Relaxed point defects in CdSrCaF6 (P-3m1)

Each is one defect in a periodic cell, named by the atoms that it adds and removes. Nearby atoms may have rearranged, and its site needn't be the most stable one. Unless it was free, the lattice is the bulk crystal's, which may come from another functional.

Al in place of one Ca atom (AlCa13Cd14F84Sr14, charge +1), loosely relaxed in r2SCAN:
126
Lattice="7.8565 6.8039 0 9.8206 -3.402 0 3.9282 0 -19.101" pbc="T T T"
F 11.786 -2.262 -18.333
F 5.888 1.134 -18.321
F 9.828 1.133 -18.32
F 13.754 1.138 -18.33
F 17.674 1.133 -18.321
F 11.787 4.541 -18.328
F 15.712 4.537 -18.325
Cd 9.826 -1.136 -17.61
Cd 13.746 -1.131 -17.616
Cd 7.857 2.27 -17.611
Cd 11.786 2.27 -17.608
Cd 15.71 2.268 -17.61
Cd 19.646 2.27 -17.61
Cd 13.749 5.673 -17.609
F 3.922 0.003 -16.871
F 7.861 0.006 -16.883
F 11.794 0.005 -16.871
F 15.712 -0.006 -16.872
F 9.823 3.403 -16.881
F 13.743 3.404 -16.88
F 17.681 3.398 -16.883
F 9.834 -1.138 -15.283
F 13.748 -1.135 -15.282
F 7.859 2.273 -15.273
F 11.782 2.269 -15.271
F 15.703 2.261 -15.283
F 9.823 5.666 -15.272
F 13.748 5.683 -15.282
Sr 3.927 0.018 -14.361
Sr 7.869 0.002 -14.376
Sr 11.802 -0.007 -14.362
Sr 15.695 -0.011 -14.362
Sr 9.822 3.403 -14.364
Sr 13.741 3.412 -14.373
Sr 17.673 3.39 -14.377
F 15.713 4.536 -13.459
F 11.771 -2.27 -13.43
F 5.901 1.124 -13.428
F 9.862 1.105 -13.421
F 13.752 1.145 -13.427
F 17.631 1.112 -13.422
F 11.788 4.585 -13.42
F 9.821 3.401 -11.89
F 7.86 0.01 -11.846
F 13.742 3.4 -11.844
F 17.68 3.395 -11.845
F 11.916 -0.057 -11.73
F 15.599 -0.085 -11.729
F 3.912 0.143 -11.73
Ca 11.719 -2.303 -11.069
Ca 5.953 1.095 -11.066
Ca 9.868 1.133 -11.099
Ca 13.75 1.205 -11.063
Ca 7.83 4.496 -11.102
Ca 15.713 4.537 -11.135
Ca 11.763 4.578 -11.099
F 5.882 -1.177 -10.378
F 9.789 -1.101 -10.379
F 15.752 2.278 -10.374
F 9.767 5.573 -10.35
F 7.964 2.269 -10.348
F 11.733 2.361 -10.348
F 13.753 -1.133 -9.512
F 11.536 -2.45 -8.825
F 6.17 1.012 -8.817
F 13.716 1.427 -8.809
F 15.715 4.536 -8.802
F 9.96 1.071 -8.68
F 7.731 4.45 -8.684
F 11.774 4.691 -8.68
Ca 5.96 -1.111 -8.051
Ca 11.817 2.404 -8.051
Ca 9.691 5.634 -8.051
Ca 9.813 -1.2 -8.05
Ca 7.954 2.177 -8.048
Ca 15.663 2.312 -8.048
Al 13.751 -1.128 -7.75
F 12.227 -0.297 -7.432
F 3.953 0.538 -7.429
F 5.426 3.161 -7.437
F 9.822 3.404 -7.298
F 7.937 -0.056 -7.225
F 17.59 3.365 -7.224
F 13.762 3.499 -7.227
F 5.828 -1.062 -5.709
F 9.916 -1.106 -5.708
F 11.788 2.196 -5.732
F 15.69 2.178 -5.707
F 3.939 2.279 -5.719
F 7.795 2.307 -5.73
F 9.889 5.709 -5.733
Sr 7.865 0.001 -4.76
Sr 9.822 3.406 -4.775
Sr 13.75 3.411 -4.761
Sr 17.677 3.401 -4.762
Sr 3.927 0.014 -4.694
Sr 11.797 -0.002 -4.691
Sr 5.893 3.399 -4.685
F 7.859 -2.265 -3.896
F 9.817 1.15 -3.861
F 7.875 4.54 -3.858
F 11.779 4.527 -3.861
F 11.783 -2.269 -3.829
F 5.899 1.133 -3.826
F 13.75 1.143 -3.827
F 7.865 -0.008 -2.257
F 9.824 3.406 -2.263
F 13.757 3.418 -2.258
F 17.665 3.404 -2.258
F 3.928 -0.007 -2.24
F 11.781 0.008 -2.238
F 5.903 3.408 -2.236
Cd 7.858 -2.266 -1.51
Cd 1.956 1.133 -1.484
Cd 5.902 1.128 -1.481
Cd 9.816 1.143 -1.498
Cd 13.755 1.146 -1.481
Cd 7.867 4.542 -1.496
Cd 11.786 4.531 -1.495
F 5.895 -1.132 -0.797
F 9.821 -1.132 -0.802
F 3.93 2.266 -0.802
F 7.863 2.267 -0.799
F 11.791 2.274 -0.802
F 15.713 2.272 -0.797
F 9.818 5.672 -0.8

Al in place of one Ca atom (AlCa13Cd14F84Sr14, charge +1), relaxed in HSE06:
126
Lattice="7.8565 6.8039 0 9.8206 -3.402 0 3.9282 0 -19.101" pbc="T T T"
F 11.789 -2.264 -18.332
F 5.888 1.133 -18.324
F 9.83 1.131 -18.322
F 13.755 1.134 -18.334
F 17.674 1.132 -18.323
F 11.786 4.543 -18.327
F 15.711 4.54 -18.326
Cd 9.828 -1.136 -17.598
Cd 13.748 -1.132 -17.604
Cd 7.856 2.27 -17.597
Cd 11.788 2.27 -17.595
Cd 15.711 2.268 -17.597
Cd 19.646 2.27 -17.596
Cd 13.748 5.673 -17.596
F 3.923 0.006 -16.857
F 7.861 0.008 -16.871
F 11.799 0.005 -16.858
F 15.711 -0.005 -16.86
F 9.821 3.401 -16.87
F 13.745 3.401 -16.869
F 17.68 3.398 -16.872
F 9.833 -1.136 -15.268
F 13.75 -1.133 -15.264
F 7.857 2.274 -15.255
F 11.783 2.268 -15.253
F 15.705 2.26 -15.267
F 9.82 5.665 -15.255
F 13.746 5.679 -15.267
Sr 3.927 0.02 -14.355
Sr 7.866 0.003 -14.373
Sr 11.805 -0.009 -14.353
Sr 15.695 -0.011 -14.354
Sr 9.82 3.402 -14.36
Sr 13.742 3.409 -14.369
Sr 17.674 3.393 -14.372
F 15.711 4.537 -13.46
F 11.773 -2.271 -13.422
F 5.898 1.122 -13.421
F 9.866 1.104 -13.414
F 13.754 1.147 -13.417
F 17.627 1.112 -13.412
F 11.789 4.588 -13.412
F 9.821 3.401 -11.89
F 7.86 0.008 -11.843
F 13.74 3.407 -11.839
F 17.678 3.395 -11.841
F 11.925 -0.062 -11.714
F 15.593 -0.092 -11.713
F 3.909 0.154 -11.713
Ca 11.709 -2.307 -11.065
Ca 5.962 1.09 -11.062
Ca 9.869 1.133 -11.103
Ca 13.752 1.216 -11.06
Ca 7.829 4.495 -11.101
Ca 15.712 4.537 -11.144
Ca 11.763 4.582 -11.103
F 5.882 -1.177 -10.376
F 9.784 -1.096 -10.378
F 7.971 2.268 -10.353
F 15.755 2.278 -10.377
F 11.73 2.367 -10.353
F 9.764 5.569 -10.355
F 13.75 -1.133 -9.511
F 11.53 -2.454 -8.828
F 6.177 1.01 -8.82
F 13.715 1.436 -8.814
F 15.716 4.533 -8.811
F 9.97 1.069 -8.686
F 7.725 4.447 -8.687
F 11.776 4.702 -8.686
Ca 9.813 -1.208 -8.057
Ca 5.968 -1.105 -8.057
Ca 7.956 2.17 -8.06
Ca 15.655 2.315 -8.056
Ca 11.823 2.409 -8.059
Ca 9.686 5.637 -8.059
Al 13.755 -1.13 -7.755
F 12.236 -0.299 -7.435
F 3.955 0.54 -7.434
F 5.422 3.158 -7.436
F 9.821 3.407 -7.312
F 7.945 -0.061 -7.233
F 17.585 3.36 -7.227
F 13.759 3.508 -7.23
F 5.821 -1.06 -5.72
F 9.918 -1.106 -5.719
F 11.78 2.19 -5.746
F 15.688 2.171 -5.718
F 3.933 2.273 -5.721
F 7.792 2.313 -5.746
F 9.894 5.71 -5.745
Sr 7.862 0.006 -4.769
Sr 9.822 3.406 -4.784
Sr 13.748 3.406 -4.767
Sr 17.679 3.4 -4.767
Sr 3.928 0.007 -4.69
Sr 11.791 0.001 -4.69
Sr 5.893 3.399 -4.688
F 7.858 -2.262 -3.915
F 9.811 1.151 -3.877
F 7.875 4.539 -3.876
F 11.78 4.521 -3.875
F 11.786 -2.268 -3.84
F 5.899 1.136 -3.84
F 13.75 1.138 -3.841
F 7.865 -0.006 -2.268
F 9.821 3.405 -2.275
F 13.761 3.415 -2.269
F 17.664 3.401 -2.271
F 3.929 -0.009 -2.248
F 11.781 0.01 -2.248
F 5.904 3.408 -2.246
Cd 7.86 -2.267 -1.514
Cd 1.956 1.133 -1.49
Cd 5.904 1.127 -1.487
Cd 9.814 1.143 -1.505
Cd 13.755 1.147 -1.487
Cd 7.867 4.543 -1.502
Cd 11.786 4.529 -1.501
F 5.896 -1.135 -0.793
F 9.824 -1.136 -0.799
F 3.932 2.267 -0.796
F 7.861 2.271 -0.792
F 11.79 2.278 -0.796
F 15.715 2.27 -0.79
F 9.817 5.673 -0.796

Al in place of one Ca atom (AlCa13Cd14F84Sr14, atomic moments summing to 0.5 μB), relaxed in HSE06:
126
Lattice="7.8565 6.8039 0 9.8206 -3.402 0 3.9282 0 -19.101" pbc="T T T"
F 11.791 -2.264 -18.314
F 5.884 1.139 -18.302
F 9.841 1.13 -18.3
F 13.757 1.131 -18.318
F 17.675 1.132 -18.304
F 11.784 4.543 -18.311
F 15.705 4.533 -18.304
Cd 9.828 -1.138 -17.597
Cd 13.747 -1.132 -17.606
Cd 7.858 2.269 -17.598
Cd 11.789 2.269 -17.597
Cd 15.711 2.266 -17.599
Cd 19.646 2.269 -17.596
Cd 13.747 5.671 -17.597
F 3.922 0.005 -16.823
F 7.86 0.009 -16.843
F 11.801 -0.002 -16.823
F 15.715 -0.003 -16.825
F 9.823 3.398 -16.835
F 13.735 3.397 -16.837
F 17.679 3.396 -16.838
F 9.832 -1.136 -15.228
F 13.751 -1.132 -15.222
F 7.858 2.273 -15.21
F 11.782 2.267 -15.206
F 15.703 2.263 -15.225
F 9.82 5.664 -15.211
F 13.748 5.679 -15.228
Sr 3.927 0.019 -14.353
Sr 7.866 0.003 -14.367
Sr 11.804 -0.008 -14.351
Sr 15.697 -0.009 -14.353
Sr 9.821 3.402 -14.353
Sr 13.741 3.41 -14.363
Sr 17.673 3.394 -14.366
F 11.775 -2.27 -13.402
F 5.897 1.123 -13.403
F 9.865 1.102 -13.393
F 13.755 1.147 -13.398
F 17.626 1.114 -13.394
F 15.711 4.538 -13.438
F 11.79 4.592 -13.393
F 9.822 3.405 -11.875
F 7.859 0.008 -11.827
F 13.741 3.409 -11.821
F 17.681 3.4 -11.824
F 11.926 -0.06 -11.697
F 15.595 -0.09 -11.696
F 3.91 0.157 -11.695
Ca 11.713 -2.302 -11.064
Ca 5.961 1.093 -11.065
Ca 9.868 1.134 -11.099
Ca 13.754 1.216 -11.063
Ca 7.831 4.499 -11.099
Ca 15.713 4.54 -11.139
Ca 11.764 4.581 -11.098
F 5.88 -1.173 -10.375
F 9.786 -1.094 -10.375
F 7.973 2.272 -10.353
F 15.759 2.28 -10.378
F 11.727 2.366 -10.352
F 9.765 5.572 -10.353
F 13.749 -1.131 -9.511
F 11.528 -2.454 -8.828
F 6.183 1.012 -8.826
F 13.719 1.451 -8.826
F 15.714 4.535 -8.811
F 9.968 1.071 -8.689
F 7.723 4.447 -8.691
F 11.773 4.701 -8.69
Ca 9.811 -1.205 -8.059
Ca 5.963 -1.102 -8.06
Ca 7.958 2.171 -8.064
Ca 15.656 2.317 -8.061
Ca 11.824 2.405 -8.062
Ca 9.687 5.637 -8.063
Al 13.749 -1.133 -7.751
F 12.233 -0.287 -7.462
F 3.958 0.531 -7.462
F 5.418 3.161 -7.455
F 9.822 3.408 -7.328
F 7.945 -0.06 -7.249
F 17.584 3.361 -7.245
F 13.755 3.51 -7.245
F 11.778 2.182 -5.77
F 3.925 2.267 -5.758
F 7.791 2.311 -5.772
F 9.895 5.712 -5.77
F 5.819 -1.053 -5.745
F 9.926 -1.102 -5.744
F 15.684 2.167 -5.748
Sr 7.862 0.007 -4.772
Sr 9.823 3.402 -4.785
Sr 13.746 3.404 -4.773
Sr 17.68 3.4 -4.773
Sr 3.928 0.002 -4.687
Sr 11.787 0.003 -4.684
Sr 5.895 3.4 -4.692
F 7.858 -2.262 -3.998
F 11.785 -2.268 -3.883
F 5.898 1.138 -3.887
F 9.809 1.15 -3.911
F 13.75 1.136 -3.888
F 7.877 4.538 -3.941
F 11.78 4.517 -3.935
F 3.93 -0.013 -2.276
F 7.861 -0.017 -2.302
F 11.784 0.01 -2.268
F 5.907 3.413 -2.274
F 9.821 3.409 -2.309
F 13.77 3.422 -2.308
F 17.653 3.396 -2.308
Cd 7.856 -2.27 -1.512
Cd 1.955 1.132 -1.485
Cd 5.906 1.124 -1.483
Cd 9.815 1.141 -1.503
Cd 13.759 1.146 -1.485
Cd 7.865 4.545 -1.503
Cd 11.783 4.528 -1.499
F 5.889 -1.138 -0.797
F 9.82 -1.134 -0.816
F 3.936 2.259 -0.805
F 7.87 2.265 -0.81
F 11.787 2.276 -0.813
F 15.712 2.271 -0.799
F 9.812 5.675 -0.805
